Relaxed surfaces of Li2FeSiO4 (Pmn21)

Miller indices refer to the conventional cell with roughly a = 6.3 Å, b = 5.3 Å, c = 4.9 Å. A slab's termination, or an adsorbate's site, needn't be the most stable one. Unless it was free, the lattice is the bulk crystal's, which may come from another functional.

A (010) slab (8 Fe, 16 Li, 32 O and 8 Si atoms), relaxed in r2SCAN:
64
Lattice="7.9643 0 0 -1.8886 7.736 0 0 0 22.952" pbc="T T F"
O 6.576 0.417 7.23
Li 2.748 1.046 7.235
O 3.772 2.618 7.229
Li 0.365 2.916 7.235
O 1.649 4.285 7.23
Li 5.784 4.913 7.236
O -1.155 6.486 7.229
Li 3.403 6.785 7.237
Fe 5.462 1.885 7.839
Fe 0.534 5.752 7.839
O 1.025 1.304 7.908
O 4.062 5.173 7.908
Si 0.012 0.015 7.962
Si 3.05 3.884 7.963
O 6.751 3.525 8.129
O 1.825 7.393 8.129
O 2.763 3.517 9.546
O 5.801 7.386 9.546
Si 4.014 0.04 9.707
Si -0.913 3.908 9.707
O 5.02 1.321 9.769
Fe 1.499 1.909 9.805
O 0.093 5.189 9.77
Fe 4.537 5.778 9.805
O 2.618 0.435 10.472
O -0.198 2.646 10.472
O 5.656 4.303 10.472
O 2.84 6.514 10.472
Li 6.728 0.971 10.585
Li 4.275 2.897 10.585
Li 1.801 4.839 10.585
Li -0.651 6.765 10.585
Li 2.746 0.971 12.367
Li 0.293 2.897 12.367
Li 5.783 4.839 12.367
Li 3.331 6.765 12.367
O 6.6 0.435 12.48
O 3.784 2.646 12.48
O 1.674 4.303 12.48
O -1.143 6.514 12.48
Fe 5.481 1.909 13.147
Fe 0.555 5.778 13.147
Si 0.032 0.04 13.245
O 1.038 1.321 13.183
Si 3.069 3.908 13.245
O 4.075 5.189 13.182
O 6.745 3.517 13.406
O 1.819 7.386 13.406
O 2.769 3.525 14.823
O 5.807 7.393 14.823
Si 3.994 0.015 14.99
O 5.007 1.304 15.044
Si -0.932 3.884 14.989
O 0.08 5.173 15.044
Fe 1.479 1.885 15.113
Fe 4.517 5.752 15.113
O 2.594 0.417 15.722
Li 6.73 1.046 15.716
O -0.21 2.618 15.723
Li 4.347 2.916 15.717
O 5.631 4.285 15.722
Li 1.802 4.913 15.716
O 2.827 6.486 15.723
Li -0.579 6.785 15.715

A (120) slab (20 Fe, 40 Li, 80 O and 20 Si atoms), relaxed in r2SCAN:
160
Lattice="9.8366 0 0 -0.0017 13.5999 0 0 0 27.1306" pbc="T T F"
O 4.365 1.603 7.237
O 9.283 1.603 7.237
Li 2.51 1.82 7.176
Li 7.429 1.82 7.176
Fe 0.084 3.368 7.499
Fe 5.002 3.368 7.499
O 1.953 3.637 7.479
O 6.871 3.637 7.479
O 4.383 12.735 8.33
O 9.301 12.735 8.33
O 1.655 0.654 8.385
O 6.574 0.654 8.385
Li 2.511 12.585 8.391
Li 7.43 12.585 8.391
Si 0.018 0.657 8.461
Si 4.937 0.657 8.461
O 4.108 4.384 8.834
O 9.026 4.384 8.834
Si 2.454 4.344 8.892
Si 7.373 4.344 8.892
O 1.859 5.791 9.161
O 6.777 5.79 9.161
Li 0.044 6.068 9.191
Li 4.963 6.068 9.191
Fe 4.857 11.342 9.601
Fe 9.775 11.342 9.601
Li 2.514 9.596 9.679
Li 7.432 9.596 9.679
O 4.389 9.468 9.752
O 9.307 9.468 9.752
O 4.481 1.313 9.904
O 9.4 1.313 9.904
O 2.022 11.452 9.856
O 6.941 11.452 9.856
O 2.03 3.307 10.115
O 6.948 3.307 10.115
Fe 2.42 1.402 10.153
Fe 7.339 1.402 10.153
Li 0.009 3.174 10.318
Li 4.928 3.174 10.318
Li 2.443 6.749 10.676
Li 7.361 6.749 10.676
O 4.406 6.997 10.771
O 9.324 6.997 10.771
O 1.658 8.513 10.927
O 6.576 8.513 10.927
Si 0.026 8.534 10.967
Si 4.944 8.534 10.967
Si 2.506 12.073 11.309
Si 7.424 12.073 11.309
O 4.136 12.102 11.368
O 9.054 12.102 11.368
O 1.958 0.012 11.467
O 6.877 0.012 11.467
Li 4.916 0.261 11.495
Li 9.834 0.261 11.495
Li 2.48 3.865 11.936
Li 7.398 3.865 11.936
O 4.444 3.704 12.114
O 9.362 3.704 12.114
Fe 4.911 5.632 12.105
Fe 9.829 5.632 12.105
O 2.026 5.718 12.343
O 6.944 5.718 12.343
O 4.466 9.127 12.425
O 9.384 9.127 12.425
O 1.956 11.147 12.546
O 6.875 11.147 12.546
Fe 2.423 9.226 12.658
Fe 7.341 9.226 12.658
Li 4.913 10.993 12.748
Li 9.831 10.993 12.748
Li 2.465 0.967 13.122
Li 7.383 0.967 13.122
O 4.427 1.218 13.132
O 9.346 1.218 13.132
O 1.689 2.726 13.29
O 6.607 2.726 13.29
Si 0.057 2.752 13.342
Si 4.975 2.752 13.342
Si 2.515 6.315 13.788
O 4.147 6.341 13.84
Si 7.434 6.315 13.788
O 9.066 6.341 13.84
O 1.967 7.85 13.998
O 6.886 7.85 13.998
Li 0.005 8.1 14.008
Li 4.923 8.1 14.008
Li 2.454 11.674 14.382
Li 7.372 11.674 14.382
Fe 4.881 13.442 14.472
Fe 9.8 13.442 14.472
O 4.416 11.52 14.584
O 9.334 11.52 14.584
O 2.006 13.54 14.706
O 6.924 13.54 14.706
O 4.486 3.349 14.787
O 9.404 3.349 14.787
Fe 2.452 3.437 15.025
Fe 7.371 3.437 15.025
O 1.984 5.363 15.016
O 6.902 5.363 15.016
Li 0.021 5.202 15.193
Li 4.939 5.202 15.193
Li 2.454 8.805 15.636
Li 7.373 8.805 15.636
O 4.416 9.055 15.664
O 9.334 9.055 15.664
Si 0.046 10.594 15.821
O 1.676 10.565 15.763
Si 4.965 10.594 15.821
O 6.594 10.565 15.763
Si 2.486 0.534 16.163
Si 7.404 0.534 16.163
O 4.118 0.554 16.204
O 9.037 0.554 16.204
O 1.948 2.07 16.359
O 6.867 2.07 16.359
Li 4.903 2.318 16.454
Li 9.821 2.318 16.454
Li 2.468 5.894 16.811
Li 7.386 5.894 16.811
O 4.489 5.761 17.014
O 9.408 5.761 17.014
Fe 4.878 7.667 16.98
Fe 9.796 7.667 16.98
O 2.02 7.755 17.228
O 6.938 7.755 17.228
O 4.481 11.215 17.275
O 9.4 11.215 17.275
O 1.929 13.2 17.379
O 6.848 13.2 17.379
Fe 2.397 11.327 17.529
Fe 7.316 11.327 17.529
Li 0.054 13.071 17.451
Li 4.973 13.071 17.451
Li 2.505 3.001 17.938
Li 7.423 3.001 17.938
O 4.319 3.278 17.968
O 9.237 3.278 17.968
Si 4.914 4.725 18.237
Si 9.832 4.725 18.237
O 1.649 4.686 18.295
O 6.568 4.686 18.295
Si 2.476 8.411 18.67
O 4.113 8.415 18.747
Si 7.394 8.411 18.67
O 9.031 8.415 18.747
Li 0.052 10.083 18.74
Li 4.97 10.083 18.74
O 1.923 9.933 18.801
O 6.841 9.933 18.801
Fe 2.543 5.702 19.631
Fe 7.461 5.702 19.631
O 4.412 5.432 19.651
O 9.33 5.432 19.651
O 1.904 7.466 19.894
O 6.822 7.466 19.894
Li 0.05 7.248 19.955
Li 4.968 7.248 19.955

A (110) slab (12 Fe, 24 Li, 48 O and 12 Si atoms), relaxed in r2SCAN:
96
Lattice="9.5635 0 0 -4.5038 8.4356 0 0 0 25.7006" pbc="T T F"
O 1.995 1.086 7.309
O 4.524 5.304 7.309
Fe 3.766 3.58 7.404
Fe -3.268 7.798 7.404
Li 3.85 0.614 7.566
Li 6.38 4.832 7.566
O 4.944 2.125 7.694
O -2.09 6.343 7.694
Li 8.154 0.897 8.201
Li 1.12 5.114 8.201
O -0.249 2.313 8.26
O 2.28 6.53 8.26
Si 1.309 2.075 8.449
O 2.14 3.506 8.387
Si 3.839 6.293 8.449
O 4.669 7.724 8.387
O 6.538 3.744 9.088
O -0.496 7.962 9.088
Si 5.681 2.357 9.15
Si -1.353 6.574 9.15
O 6.702 1.114 9.435
Li -1.118 3.516 9.409
O -0.332 5.332 9.435
Li 1.412 7.733 9.409
O 1.614 1.394 9.929
O 4.144 5.612 9.929
Li 3.165 3.848 10.165
Li -3.868 8.066 10.165
O 4.559 2.484 10.344
O -2.474 6.701 10.344
Fe 3.37 0.802 10.544
Fe 5.9 5.02 10.544
Fe 7.733 1.09 11.123
Fe 0.699 5.308 11.123
O -0.922 2.914 11.317
O 1.608 7.132 11.317
Li 0.93 2.33 11.5
Li 3.46 6.548 11.5
O 2.023 3.965 11.727
O 4.553 8.183 11.727
Li 5.224 2.609 12.18
O 6.441 4.166 12.237
Li -1.81 6.827 12.18
O -0.593 8.384 12.237
Si -1.535 3.852 12.511
Si 0.995 8.07 12.511
O 6.304 1.054 12.554
O -0.729 5.272 12.554
O 1.091 1.313 13.147
O 3.621 5.531 13.147
Si 2.748 4.152 13.189
Si -4.286 8.369 13.189
Li 2.972 1.092 13.521
O 3.771 2.899 13.464
Li 5.502 5.31 13.521
O -3.262 7.116 13.464
O -1.358 3.125 13.973
O 1.171 7.343 13.973
Li 7.278 1.391 14.2
Li 0.244 5.609 14.2
O 8.665 0.033 14.384
O 1.631 4.251 14.384
Fe 0.449 2.591 14.576
Fe 2.979 6.809 14.576
Fe 4.778 2.824 15.158
Fe -2.255 7.042 15.158
O 3.173 0.447 15.358
O 5.703 4.664 15.358
Li -2 4.078 15.536
Li 0.53 8.296 15.536
O 6.13 1.554 15.77
O -0.904 5.772 15.77
Li 9.287 0.144 16.291
O 0.956 1.693 16.265
Li 2.253 4.362 16.291
O 3.485 5.911 16.265
Si 2.532 1.377 16.551
O 3.352 2.786 16.613
Si 5.062 5.595 16.551
O -3.681 7.004 16.613
Si 6.873 1.607 17.251
O 7.743 3.014 17.313
Si -0.161 5.825 17.251
O 0.71 7.232 17.313
O 7.817 0.344 17.44
O 0.784 4.562 17.44
Li 0.079 2.872 17.498
Li 2.609 7.089 17.498
O 2.674 0.618 18.007
O 5.204 4.836 18.007
Li 4.387 3.159 18.135
Li -2.647 7.377 18.135
Fe 4.512 0.265 18.297
Fe 7.042 4.483 18.297
O 5.678 1.745 18.391
O -1.356 5.963 18.391
